Relaxed crystal structures

CsGaTi2O6 (Immm), relaxed in r2SCAN+rVV10:
{"group": "Immm", "cell": {"a": 3.761, "b": 17.169, "c": 8.882}, "sites": [["Cs", "4i", 0, 0, 0.2779], ["Ga", "4h", 0, 0.3126, 0.5], ["Ti", "8l", 0, 0.3107, 0.1667], ["O", "4g", 0, 0.2209, 0], ["O", "8l", 0, 0.2192, 0.332], ["O", "4g", 0, 0.3776, 0], ["O", "8l", 0, 0.376, 0.3263]]}

KGaTi2O6 (Cmcm), relaxed in r2SCAN+rVV10:
{"group": "Cmcm", "cell": {"a": 3.751, "b": 15.629, "c": 8.86}, "sites": [["K", "4c", 0, 0.9819, 0.25], ["Ga", "4c", 0, 0.3094, 0.25], ["Ti", "8f", 0, 0.3209, 0.58], ["O", "4c", 0, 0.2213, 0.75], ["O", "8f", 0, 0.2147, 0.0809], ["O", "4c", 0, 0.3915, 0.75], ["O", "8f", 0, 0.3882, 0.0836]]}

NaGaTi2O6 (Cmcm), relaxed in r2SCAN+rVV10:
{"group": "Cmcm", "cell": {"a": 3.708, "b": 14.425, "c": 8.864}, "sites": [["Na", "4c", 0, 0.9787, 0.25], ["Ga", "4c", 0, 0.312, 0.25], ["Ti", "8f", 0, 0.3297, 0.5792], ["O", "4c", 0, 0.2216, 0.75], ["O", "8f", 0, 0.2103, 0.0797], ["O", "4c", 0, 0.4061, 0.75], ["O", "8f", 0, 0.3994, 0.0876]]}

KNaGa2Ti4O12 (P21/m), relaxed in r2SCAN+rVV10:
{"group": "P2_1/m", "cell": {"a": 7.47, "b": 8.854, "c": 7.729, "beta": 103.9}, "sites": [["K", "2e", 0.2408, 0.25, 0.9648], ["Na", "2e", 0.7381, 0.25, 0.9562], ["Ga", "2e", 0.4066, 0.25, 0.62], ["Ga", "2e", 0.9038, 0.25, 0.6226], ["Ti", "4f", 0.4115, 0.5799, 0.651], ["Ti", "4f", 0.9129, 0.5794, 0.6495], ["O", "2e", 0.36, 0.75, 0.446], ["O", "2e", 0.8617, 0.75, 0.4402], ["O", "4f", 0.3566, 0.0837, 0.4242], ["O", "4f", 0.8561, 0.0766, 0.4258], ["O", "2e", 0.4361, 0.75, 0.7984], ["O", "2e", 0.9617, 0.75, 0.7957], ["O", "4f", 0.455, 0.0859, 0.7871], ["O", "4f", 0.9379, 0.0851, 0.7878]]}

KNaGa2Ti4O12 (P-1), relaxed in r2SCAN+rVV10:
{"group": "P-1", "cell": {"a": 7.425, "b": 8.883, "c": 8.022, "alpha": 78.08, "beta": 103.38, "gamma": 90.02}, "sites": [["K", "2i", 0.2471, 0.1559, 0.9843], ["Na", "2i", 0.7487, 0.3318, 0.9918], ["Ga", "2i", 0.4107, 0.2264, 0.6317], ["Ga", "2i", 0.9061, 0.2244, 0.6351], ["Ti", "2i", 0.4109, 0.5556, 0.646], ["Ti", "2i", 0.4087, 0.8931, 0.642], ["Ti", "2i", 0.9113, 0.5553, 0.6434], ["Ti", "2i", 0.9121, 0.8925, 0.6415], ["O", "2i", 0.3592, 0.7608, 0.4409], ["O", "2i", 0.8599, 0.7607, 0.4354], ["O", "2i", 0.357, 0.0959, 0.4272], ["O", "2i", 0.3579, 0.4295, 0.4298], ["O", "2i", 0.8579, 0.0929, 0.432], ["O", "2i", 0.8567, 0.4347, 0.4288], ["O", "2i", 0.4394, 0.6978, 0.7906], ["O", "2i", 0.9554, 0.697, 0.7887], ["O", "2i", 0.4457, 0.0278, 0.7834], ["O", "2i", 0.4548, 0.3662, 0.787], ["O", "2i", 0.9468, 0.0253, 0.7855], ["O", "2i", 0.9389, 0.3663, 0.7865]]}

KGaTi2O6 (C2/c), relaxed in r2SCAN+rVV10:
{"group": "C2/c", "cell": {"a": 16.038, "b": 8.851, "c": 7.463, "beta": 103.49}, "sites": [["K", "4e", 0, 0.0555, 0.25], ["K", "4e", 0, 0.6394, 0.25], ["Ga", "8f", 0.1849, 0.0008, 0.0924], ["Ti", "8f", 0.1804, 0.3312, 0.5885], ["Ti", "8f", 0.1809, 0.331, 0.0918], ["O", "8f", 0.1099, 0.1697, 0.5611], ["O", "8f", 0.1096, 0.1708, 0.0484], ["O", "8f", 0.1097, 0.4998, 0.0547], ["O", "8f", 0.2159, 0.3303, 0.3578], ["O", "8f", 0.2157, 0.3325, 0.8579], ["O", "8f", 0.219, 0.0016, 0.3595]]}

KNaGa2Ti4O12 (C2/c), relaxed in r2SCAN+rVV10:
{"group": "C2/c", "cell": {"a": 15.777, "b": 8.898, "c": 7.404, "beta": 103.62}, "sites": [["Na", "4e", 0, 0.1615, 0.25], ["K", "4e", 0, 0.6719, 0.25], ["Ga", "8f", 0.1768, -0.0023, 0.0884], ["Ti", "8f", 0.1804, 0.3341, 0.5877], ["Ti", "8f", 0.1818, 0.3315, 0.0929], ["O", "8f", 0.1053, 0.1761, 0.5437], ["O", "8f", 0.1072, 0.1731, 0.062], ["O", "8f", 0.1088, 0.4983, 0.0543], ["O", "8f", 0.2185, 0.3334, 0.3596], ["O", "8f", 0.2138, 0.3294, 0.8563], ["O", "8f", 0.216, -0.0012, 0.3581]]}

KGaHf2O6 (Cmcm), relaxed in r2SCAN+rVV10:
{"group": "Cmcm", "cell": {"a": 3.889, "b": 16.075, "c": 9.367}, "sites": [["K", "4c", 0, 0.9758, 0.25], ["Ga", "4c", 0, 0.3133, 0.25], ["Hf", "8f", 0, 0.3233, 0.5796], ["O", "4c", 0, 0.2232, 0.75], ["O", "8f", 0, 0.2172, 0.0824], ["O", "4c", 0, 0.3982, 0.75], ["O", "8f", 0, 0.3887, 0.096]]}

KNaGa2Ti4O12 (P21/m), relaxed in r2SCAN:
{"group": "P2_1/m", "cell": {"a": 7.481, "b": 8.876, "c": 7.821, "beta": 103.59}, "sites": [["K", "2e", 0.991, 0.25, 0.9637], ["Na", "2e", 0.4881, 0.25, 0.9559], ["Ga", "2e", 0.1558, 0.25, 0.6173], ["Ga", "2e", 0.6528, 0.25, 0.6218], ["Ti", "4f", 0.1637, 0.5799, 0.6469], ["Ti", "4f", 0.6591, 0.5797, 0.6505], ["O", "2e", 0.11, 0.75, 0.4408], ["O", "2e", 0.6127, 0.75, 0.4482], ["O", "4f", 0.1053, 0.0807, 0.4202], ["O", "4f", 0.6083, 0.0799, 0.4313], ["O", "2e", 0.2097, 0.75, 0.792], ["O", "2e", 0.6842, 0.75, 0.7962], ["O", "4f", 0.2026, 0.0855, 0.7811], ["O", "4f", 0.6862, 0.0856, 0.786]]}
